Relaxed crystal structures

HfTe (R-3m), relaxed in rev-vdW-DF2:
{"group": "R-3m", "cell": {"a": 3.607, "c": 27.723}, "sites": [["Hf", "6c", 0, 0, 0.1248], ["Te", "6c", 0, 0, 0.3871]]}

HfTe2 (R-3m), relaxed in rev-vdW-DF2:
{"group": "R-3m", "cell": {"a": 3.927, "c": 20.859}, "sites": [["Hf", "3a", 0, 0, 0], ["Te", "6c", 0, 0, 0.2478]]}

Hf3Te7 (P-3), relaxed in rev-vdW-DF2:
{"group": "P-3", "cell": {"a": 10.349, "c": 6.56}, "sites": [["Hf", "6g", 0.2819, 0.8565, -0.0008], ["Te", "6g", 0.1877, 0.2349, 0.2596], ["Te", "6g", 0.4748, 0.0937, 0.2738], ["Te", "2d", "1/3", "2/3", 0.2701]]}

HfTe2 (R-3m), relaxed in rev-vdW-DF2:
{"group": "R-3m", "cell": {"a": 3.928, "c": 41.17}, "sites": [["Hf", "3a", 0, 0, 0], ["Hf", "3b", 0, 0, 0.5], ["Te", "6c", 0, 0, 0.3766], ["Te", "6c", 0, 0, 0.21]]}

Hf25Te52 (R-3), relaxed in rev-vdW-DF2:
{"group": "R-3", "cell": {"a": 14.18, "c": 40.797}, "sites": [["Hf", "18f", 0.2261, 0.9231, 0.0001], ["Hf", "18f", 0.54, 0.153, 0.0001], ["Hf", "3b", 0, 0, 0.5], ["Hf", "18f", 0.2314, 0.9229, 0.4999], ["Hf", "18f", 0.5388, 0.1538, 0.5], ["Te", "18f", 0.1281, 0.1794, 0.9577], ["Te", "18f", 0.3603, 0.1026, 0.9564], ["Te", "18f", 0.2063, 0.4871, 0.9565], ["Te", "18f", 0.4356, 0.4107, 0.9564], ["Te", "6c", 0, 0, 0.3769], ["Te", "18f", 0.1282, 0.1798, 0.5435], ["Te", "18f", 0.359, 0.1025, 0.5436], ["Te", "18f", 0.2056, 0.4874, 0.5437], ["Te", "18f", 0.4359, 0.411, 0.5438], ["Te", "6c", 0, 0, 0.2103]]}

Hf3Te7 (R-3), no spin, relaxed in rev-vdW-DF2:
{"group": "R-3", "cell": {"a": 10.354, "c": 20.347}, "sites": [["Hf", "18f", 0.2808, 0.8559, 0.0009], ["Te", "18f", 0.1871, 0.2355, 0.9157], ["Te", "18f", 0.4757, 0.0915, 0.9119], ["Te", "6c", 0, 0, 0.2461]]}

HfTe4 (Ibam), relaxed in rev-vdW-DF2:
{"group": "Ibam", "cell": {"a": 15.077, "b": 6.032, "c": 7.276}, "sites": [["Hf", "4a", 0, 0, 0.25], ["Te", "8j", 0.0844, 0.331, 0], ["Te", "8j", 0.1491, 0.8911, 0]]}

Hf25Te52 (P-3), relaxed in rev-vdW-DF2:
{"group": "P-3", "cell": {"a": 14.159, "c": 13.329}, "sites": [["Hf", "6g", 0.2261, 0.9233, -0.0001], ["Hf", "6g", 0.5399, 0.153, -0.0002], ["Hf", "1b", 0, 0, 0.5], ["Hf", "6g", 0.2303, 0.9233, 0.4999], ["Hf", "6g", 0.5377, 0.1537, 0.5007], ["Te", "6g", 0.1274, 0.1784, 0.1292], ["Te", "6g", 0.3598, 0.1025, 0.1336], ["Te", "6g", 0.2061, 0.487, 0.133], ["Te", "6g", 0.4356, 0.4106, 0.1335], ["Te", "2d", "2/3", "1/3", 0.1335], ["Te", "6g", 0.1279, 0.1793, 0.6342], ["Te", "6g", 0.3578, 0.1023, 0.6344], ["Te", "6g", 0.2049, 0.4874, 0.6329], ["Te", "6g", 0.4357, 0.4103, 0.6335], ["Te", "2d", "2/3", "1/3", 0.6341]]}

Hf5Te12 (C2/m), no spin, relaxed in rev-vdW-DF2:
{"group": "C2/m", "cell": {"a": 39.562, "b": 3.94, "c": 6.755, "beta": 99}, "sites": [["Hf", "2a", 0, 0, 0], ["Hf", "4i", 0.5876, 0, 0.0902], ["Hf", "4i", 0.1731, 0, 0.1951], ["Te", "4i", 0.0592, 0, 0.7981], ["Te", "4i", 0.6468, 0, 0.8838], ["Te", "4i", 0.2246, 0, 0.9182], ["Te", "4i", 0.5282, 0, 0.2913], ["Te", "4i", 0.1141, 0, 0.3855], ["Te", "4i", 0.7073, 0, 0.4405]]}
